Relaxed structures: GaAs0.6875Sb0.3125/Al0.3125Ga0.6875As0.6875Sb0.3125 on GaAs(001)

Each layer is strained to the substrate's lattice, and an alloy is one quasirandom cell.

A superlattice of the two layers (Al8As36Ga40Sb12), relaxed in r2SCAN:
96
Lattice="7.9917 0 0 0 7.9917 0 0 0 35.5836" pbc="T T T"
Ga 0.07 0.002 0.638
Ga 3.908 0.079 0.74
Ga 7.991 3.994 0.745
Ga 4.006 3.929 0.85
As 1.966 0.011 2.184
Sb 6.01 0.007 2.225
As 1.979 3.986 2.229
As 6.02 3.981 2.254
Ga 1.972 1.979 3.65
Ga 2.001 6.013 3.64
Ga 6.019 2.072 3.769
Ga 5.991 5.912 3.756
As 3.961 1.994 5.107
As 0.036 6 5.123
As 3.962 5.998 5.149
As 0.037 1.994 5.15
Ga 0.095 4.003 6.525
Ga 3.899 3.972 6.538
Ga 3.991 0.026 6.6
Ga 0.009 7.988 6.587
As 1.988 0.018 8.045
As 6.011 0.034 8.044
As 1.984 3.97 8.032
Sb 6.005 3.984 8.06
Ga 2.001 5.974 9.415
Ga 1.934 2.011 9.516
Ga 5.99 6.107 9.533
Ga 6.096 1.91 9.63
As 0.055 2.004 11.108
Sb 3.975 1.994 11.125
Sb 0.04 5.998 11.097
Sb 3.955 5.987 11.109
Ga 0.119 0.092 12.621
Ga 0.005 3.918 12.676
Ga 3.862 7.982 12.723
Ga 4.003 3.994 12.773
Sb 6.01 0.004 14.146
As 1.966 0.014 14.215
As 1.983 3.98 14.167
As 6.019 3.974 14.17
Ga 2.006 2.012 15.638
Ga 1.97 5.976 15.622
Ga 5.984 2.071 15.691
Ga 6.024 5.904 15.676
As 0.008 2.004 17.068
As 3.987 2.01 17.107
As 0.012 5.972 17.11
As 3.988 5.977 17.068
Al 7.981 0.017 18.5
Ga 0.017 3.963 18.513
Ga 3.981 4.002 18.534
Al 4.008 7.981 18.519
As 1.983 0.015 19.921
As 6.013 3.982 19.935
As 6.01 0.009 19.968
As 1.982 3.982 19.958
Al 1.906 6.004 21.324
Ga 1.987 1.993 21.397
Ga 6.003 2.02 21.422
Ga 6.077 5.967 21.369
As 3.978 2.025 22.828
As 0.016 2.012 22.868
As 0.022 5.969 22.868
Sb 3.98 5.973 22.886
Ga 4.001 0.124 24.317
Ga 0.004 7.985 24.268
Ga 3.907 3.877 24.416
Ga 0.077 3.989 24.36
Sb 1.999 0.033 25.923
Sb 5.998 0.03 25.927
As 1.992 3.94 25.927
Sb 5.991 3.961 25.938
Ga 2.077 5.895 27.41
Al 1.991 2.089 27.543
Al 5.862 5.994 27.536
Ga 6.015 1.995 27.616
As 0.026 2.005 29.011
As 3.984 2.009 29.008
Sb 0.015 5.987 29.004
As 3.945 5.985 29.022
Al 3.971 0.013 30.464
Al 0.027 0.117 30.538
Ga 7.983 3.894 30.528
Ga 4.001 3.988 30.472
As 5.987 0.038 31.913
As 2 3.963 31.908
As 5.99 3.966 31.941
As 2.01 0.051 31.959
Al 1.904 5.976 33.283
Ga 6.081 6.002 33.318
Ga 2.025 2.04 33.423
Ga 5.967 1.998 33.426
As 0.009 2.023 34.835
As 0.019 5.97 34.824
Sb 3.984 5.97 34.836
As 3.987 2.031 34.89
